Relaxed structures from a DFT study of CO2 adsorbed on TiN(111), with a full layer of O in the places of the next N

They can include metastable forms and reference structures, such as a clean host or a free molecule. Learned potentials proposed many of the starting structures, and made any amorphous part.

A slab (CN36O26Ti48), relaxed in r2SCAN+rVV10 with the first 48 atoms held:
111
Lattice="10.3475 0 0 -5.1737 8.9612 0 0 0 26" pbc="T T F"
O 1.725 0 5
O 6.898 0 5
O -0.862 1.494 5
O 4.311 1.494 5
O 1.725 2.987 5
O 6.898 2.987 5
O -0.862 4.481 5
O 4.311 4.481 5
O -3.449 5.974 5
O 1.725 5.974 5
O -0.862 7.468 5
O 4.311 7.468 5
Ti 3.449 0 5.95
Ti 8.623 0 5.95
Ti 0.862 1.494 5.95
Ti 6.036 1.494 5.95
Ti -1.725 2.987 5.95
Ti 3.449 2.987 5.95
Ti 0.862 4.481 5.95
Ti 6.036 4.481 5.95
Ti -1.725 5.974 5.95
Ti 3.449 5.974 5.95
Ti -4.311 7.468 5.95
Ti 0.862 7.468 5.95
N 0 0 7.17
N 5.174 0 7.17
N 2.587 1.494 7.17
N 7.761 1.494 7.17
N 0 2.987 7.17
N 5.174 2.987 7.17
N -2.587 4.481 7.17
N 2.587 4.481 7.17
N 0 5.974 7.17
N 5.174 5.974 7.17
N -2.587 7.468 7.17
N 2.587 7.468 7.17
Ti 1.725 0 8.389
Ti 6.898 0 8.389
Ti -0.862 1.494 8.389
Ti 4.311 1.494 8.389
Ti 1.725 2.987 8.389
Ti 6.898 2.987 8.389
Ti -0.862 4.481 8.389
Ti 4.311 4.481 8.389
Ti -3.449 5.974 8.389
Ti 1.725 5.974 8.389
Ti -0.862 7.468 8.389
Ti 4.311 7.468 8.389
N 3.45 0.002 9.609
N 8.623 0.002 9.609
N 0.863 1.495 9.61
N 6.037 1.495 9.61
N -1.724 2.989 9.609
N 3.45 2.988 9.609
N 0.863 4.482 9.609
N 6.037 4.482 9.609
N -1.723 5.976 9.609
N 3.45 5.976 9.609
N -4.311 7.469 9.609
N 0.863 7.469 9.609
Ti 0.001 0.002 10.82
Ti 5.175 0.001 10.818
Ti 2.588 1.496 10.819
Ti 7.762 1.497 10.82
Ti 0 2.991 10.819
Ti 5.175 2.991 10.82
Ti -2.585 4.482 10.819
Ti 2.589 4.482 10.819
Ti 0.003 5.977 10.819
Ti 5.176 5.977 10.819
Ti -2.586 7.47 10.819
Ti 2.588 7.471 10.819
N 1.726 0.002 12.059
N 6.899 0.002 12.059
N -0.861 1.496 12.059
N 4.312 1.495 12.059
N 1.726 2.989 12.059
N 6.9 2.989 12.059
N -0.861 4.482 12.058
N 4.313 4.482 12.058
N -3.449 5.977 12.057
N 1.725 5.977 12.058
N -0.861 7.471 12.057
N 4.313 7.471 12.058
Ti 3.455 0.011 13.304
Ti 8.63 0.011 13.305
Ti 0.868 1.507 13.302
Ti 6.043 1.505 13.304
Ti -1.719 3.001 13.306
Ti 3.455 3.001 13.308
Ti 0.869 4.493 13.303
Ti 6.043 4.489 13.299
Ti -1.717 5.985 13.295
Ti 3.455 5.986 13.292
Ti -4.304 7.482 13.305
Ti 0.87 7.479 13.304
O -0.001 0.002 14.226
O 5.174 0 14.228
O 2.588 1.495 14.227
O 7.761 1.494 14.227
O 0 2.989 14.228
O 5.172 2.986 14.225
O -2.586 4.486 14.228
O 2.588 4.482 14.228
O 0.001 5.976 14.228
O 5.175 5.976 14.228
O -2.585 7.466 14.227
O 2.588 7.469 14.228
O 5.94 4.767 16.933
C 5.979 5.927 16.936
O 6.021 7.087 16.946

A slab (CN36O26Ti48), relaxed in r2SCAN+rVV10 with the first 48 atoms held:
111
Lattice="10.3475 0 0 -5.1737 8.9612 0 0 0 26" pbc="T T F"
O 1.725 0 5
O 6.898 0 5
O -0.862 1.494 5
O 4.311 1.494 5
O 1.725 2.987 5
O 6.898 2.987 5
O -0.862 4.481 5
O 4.311 4.481 5
O -3.449 5.974 5
O 1.725 5.974 5
O -0.862 7.468 5
O 4.311 7.468 5
Ti 3.449 0 5.95
Ti 8.623 0 5.95
Ti 0.862 1.494 5.95
Ti 6.036 1.494 5.95
Ti -1.725 2.987 5.95
Ti 3.449 2.987 5.95
Ti 0.862 4.481 5.95
Ti 6.036 4.481 5.95
Ti -1.725 5.974 5.95
Ti 3.449 5.974 5.95
Ti -4.311 7.468 5.95
Ti 0.862 7.468 5.95
N 0 0 7.17
N 5.174 0 7.17
N 2.587 1.494 7.17
N 7.761 1.494 7.17
N 0 2.987 7.17
N 5.174 2.987 7.17
N -2.587 4.481 7.17
N 2.587 4.481 7.17
N 0 5.974 7.17
N 5.174 5.974 7.17
N -2.587 7.468 7.17
N 2.587 7.468 7.17
Ti 1.725 0 8.389
Ti 6.898 0 8.389
Ti -0.862 1.494 8.389
Ti 4.311 1.494 8.389
Ti 1.725 2.987 8.389
Ti 6.898 2.987 8.389
Ti -0.862 4.481 8.389
Ti 4.311 4.481 8.389
Ti -3.449 5.974 8.389
Ti 1.725 5.974 8.389
Ti -0.862 7.468 8.389
Ti 4.311 7.468 8.389
N 3.45 0.001 9.609
N 8.624 0.002 9.609
N 0.863 1.495 9.61
N 6.036 1.495 9.609
N -1.724 2.989 9.61
N 3.45 2.989 9.609
N 0.863 4.482 9.609
N 6.037 4.482 9.609
N -1.724 5.976 9.609
N 3.45 5.976 9.609
N -4.31 7.469 9.61
N 0.863 7.469 9.61
Ti 0 0.003 10.82
Ti 5.174 0.003 10.819
Ti 2.588 1.495 10.819
Ti 7.762 1.495 10.818
Ti 0.002 2.989 10.819
Ti 5.176 2.991 10.819
Ti -2.587 4.483 10.818
Ti 2.587 4.484 10.819
Ti 0.002 5.976 10.82
Ti 5.175 5.976 10.819
Ti -2.583 7.47 10.82
Ti 2.589 7.471 10.819
N 1.726 0.003 12.059
N 6.9 0.002 12.057
N -0.861 1.496 12.059
N 4.312 1.495 12.058
N 1.725 2.99 12.059
N 6.9 2.99 12.057
N -0.861 4.483 12.059
N 4.313 4.483 12.058
N -3.448 5.976 12.059
N 1.725 5.976 12.058
N -0.862 7.47 12.059
N 4.313 7.471 12.058
Ti 3.458 0.011 13.306
Ti 8.631 0.014 13.306
Ti 0.87 1.506 13.306
Ti 6.042 1.506 13.298
Ti -1.718 2.998 13.299
Ti 3.457 2.999 13.299
Ti 0.871 4.493 13.309
Ti 6.042 4.493 13.305
Ti -1.718 5.986 13.307
Ti 3.455 5.986 13.295
Ti -4.306 7.479 13.301
Ti 0.865 7.478 13.295
O 0.002 0.001 14.226
O 5.178 0.005 14.228
O 2.588 1.495 14.228
O 7.757 1.494 14.227
O 0.001 2.989 14.227
O 5.175 2.989 14.228
O -2.587 4.482 14.228
O 2.587 4.482 14.228
O -0.001 5.972 14.225
O 5.174 5.975 14.228
O -2.586 7.469 14.227
O 2.588 7.47 14.229
O 1.104 7.563 16.923
C 2.093 8.169 16.933
O 3.081 8.778 16.951

A slab (CN36O26Ti48), relaxed in rev-vdW-DF2 with the first 48 atoms held:
111
Lattice="10.362 0 0 -5.181 8.9737 0 0 0 26.0364" pbc="T T F"
O 1.727 0 5.007
O 6.908 0 5.007
O -0.863 1.496 5.007
O 4.317 1.496 5.007
O 1.727 2.991 5.007
O 6.908 2.991 5.007
O -0.863 4.487 5.007
O 4.317 4.487 5.007
O -3.454 5.982 5.007
O 1.727 5.982 5.007
O -0.863 7.479 5.007
O 4.317 7.479 5.007
Ti 3.454 0 5.958
Ti 8.635 0 5.958
Ti 0.863 1.496 5.958
Ti 6.045 1.496 5.958
Ti -1.727 2.991 5.958
Ti 3.454 2.991 5.958
Ti 0.863 4.487 5.958
Ti 6.045 4.487 5.958
Ti -1.727 5.982 5.958
Ti 3.454 5.982 5.958
Ti -4.317 7.479 5.958
Ti 0.863 7.479 5.958
N 0 0 7.18
N 5.181 0 7.18
N 2.591 1.496 7.18
N 7.772 1.496 7.18
N 0 2.991 7.18
N 5.181 2.991 7.18
N -2.591 4.487 7.18
N 2.591 4.487 7.18
N 0 5.982 7.18
N 5.181 5.982 7.18
N -2.591 7.479 7.18
N 2.591 7.479 7.18
Ti 1.727 0 8.401
Ti 6.908 0 8.401
Ti -0.863 1.496 8.401
Ti 4.317 1.496 8.401
Ti 1.727 2.991 8.401
Ti 6.908 2.991 8.401
Ti -0.863 4.487 8.401
Ti 4.317 4.487 8.401
Ti -3.454 5.982 8.401
Ti 1.727 5.982 8.401
Ti -0.863 7.479 8.401
Ti 4.317 7.479 8.401
N 3.455 0.002 9.622
N 8.636 0.002 9.622
N 0.864 1.497 9.622
N 6.045 1.497 9.622
N -1.726 2.993 9.622
N 3.455 2.993 9.622
N 0.865 4.488 9.622
N 6.045 4.488 9.622
N -1.726 5.984 9.622
N 3.455 5.984 9.622
N -4.317 7.48 9.622
N 0.865 7.48 9.622
Ti 0.002 0.002 10.834
Ti 5.183 0.002 10.834
Ti 2.592 1.498 10.835
Ti 7.773 1.499 10.835
Ti 0.001 2.995 10.834
Ti 5.182 2.995 10.835
Ti -2.589 4.489 10.834
Ti 2.593 4.489 10.835
Ti 0.003 5.986 10.834
Ti 5.183 5.986 10.834
Ti -2.589 7.481 10.834
Ti 2.592 7.481 10.834
N 1.729 0.003 12.073
N 6.909 0.002 12.073
N -0.862 1.498 12.073
N 4.319 1.498 12.073
N 1.729 2.993 12.073
N 6.91 2.993 12.073
N -0.861 4.488 12.072
N 4.319 4.489 12.072
N -3.453 5.985 12.071
N 1.728 5.985 12.072
N -0.861 7.482 12.072
N 4.319 7.481 12.072
Ti 3.46 0.01 13.321
Ti 8.642 0.01 13.321
Ti 0.87 1.507 13.32
Ti 6.051 1.506 13.321
Ti -1.722 3.004 13.322
Ti 3.46 3.004 13.323
Ti 0.871 4.499 13.319
Ti 6.051 4.495 13.314
Ti -1.719 5.993 13.312
Ti 3.461 5.993 13.312
Ti -4.31 7.491 13.317
Ti 0.871 7.488 13.32
O 0 0.002 14.252
O 5.182 0.001 14.254
O 2.592 1.497 14.254
O 7.773 1.497 14.254
O 0.001 2.993 14.254
O 5.181 2.991 14.252
O -2.589 4.492 14.254
O 2.592 4.488 14.255
O 0.001 5.984 14.254
O 5.183 5.984 14.255
O -2.589 7.476 14.254
O 2.592 7.479 14.255
O 6.039 4.819 17.084
C 6.027 5.988 17.081
O 6.018 7.158 17.084

A slab (CN36O26Ti48), relaxed in vdW-DF2 with the first 48 atoms held:
111
Lattice="10.6041 0 0 -5.3021 9.1834 0 0 0 26.6448" pbc="T T F"
O 1.768 0 5.124
O 7.069 0 5.124
O -0.883 1.531 5.124
O 4.418 1.531 5.124
O 1.768 3.061 5.124
O 7.069 3.061 5.124
O -0.883 4.592 5.124
O 4.418 4.592 5.124
O -3.535 6.122 5.124
O 1.768 6.122 5.124
O -0.883 7.653 5.124
O 4.418 7.653 5.124
Ti 3.534 0 6.098
Ti 8.837 0 6.098
Ti 0.883 1.531 6.098
Ti 6.186 1.531 6.098
Ti -1.768 3.061 6.098
Ti 3.534 3.061 6.098
Ti 0.883 4.592 6.098
Ti 6.186 4.592 6.098
Ti -1.768 6.122 6.098
Ti 3.534 6.122 6.098
Ti -4.418 7.653 6.098
Ti 0.883 7.653 6.098
N 0 0 7.348
N 5.302 0 7.348
N 2.651 1.531 7.348
N 7.953 1.531 7.348
N 0 3.061 7.348
N 5.302 3.061 7.348
N -2.651 4.592 7.348
N 2.651 4.592 7.348
N 0 6.122 7.348
N 5.302 6.122 7.348
N -2.651 7.653 7.348
N 2.651 7.653 7.348
Ti 1.768 0 8.597
Ti 7.069 0 8.597
Ti -0.883 1.531 8.597
Ti 4.418 1.531 8.597
Ti 1.768 3.061 8.597
Ti 7.069 3.061 8.597
Ti -0.883 4.592 8.597
Ti 4.418 4.592 8.597
Ti -3.535 6.122 8.597
Ti 1.768 6.122 8.597
Ti -0.883 7.653 8.597
Ti 4.418 7.653 8.597
N -1.767 3.062 9.831
N 3.535 3.062 9.832
N -4.418 7.655 9.831
N 0.885 7.654 9.831
N 3.535 0.002 9.853
N 8.837 0.002 9.852
N 0.885 1.532 9.853
N 6.187 1.532 9.852
N 0.884 4.593 9.852
N 6.186 4.593 9.852
N -1.766 6.124 9.852
N 3.536 6.123 9.852
Ti 2.668 1.56 11.093
Ti 7.971 1.562 11.093
Ti -0.03 3.064 11.089
Ti 5.273 3.064 11.088
Ti -2.633 4.568 11.087
Ti 2.668 4.567 11.089
Ti 0.018 6.152 11.091
Ti 5.32 6.153 11.091
Ti -2.681 7.655 11.088
Ti 2.622 7.656 11.088
Ti -5.285 9.159 11.089
Ti 0.017 9.159 11.088
N -3.54 6.136 12.348
N -0.87 7.656 12.35
N -0.889 1.544 12.351
N 4.413 1.543 12.35
N 1.782 3.064 12.352
N 7.085 3.063 12.351
N -0.89 4.582 12.353
N 4.412 4.582 12.352
N 1.762 6.136 12.35
N 4.433 7.656 12.351
N -3.541 9.174 12.354
N 1.762 9.174 12.353
Ti 3.537 0.009 13.57
Ti 8.839 0.01 13.569
Ti 0.888 1.541 13.569
Ti 6.19 1.539 13.57
Ti 0.887 4.602 13.568
Ti 6.189 4.6 13.56
Ti -1.76 6.131 13.564
Ti 3.542 6.132 13.564
Ti -1.765 3.074 13.793
Ti 3.54 3.073 13.796
Ti -4.412 7.67 13.79
Ti 0.89 7.663 13.79
O 2.661 1.548 14.567
O 7.962 1.548 14.568
O -0.015 3.064 14.57
O 5.288 3.061 14.565
O -2.645 4.586 14.572
O 2.659 4.582 14.571
O 0.009 6.14 14.568
O 5.313 6.138 14.567
O -2.663 7.651 14.566
O 2.638 7.654 14.57
O -5.296 9.174 14.569
O 0.007 9.172 14.569
O 5.958 4.738 17.395
C 6.139 5.895 17.405
O 6.324 7.052 17.418
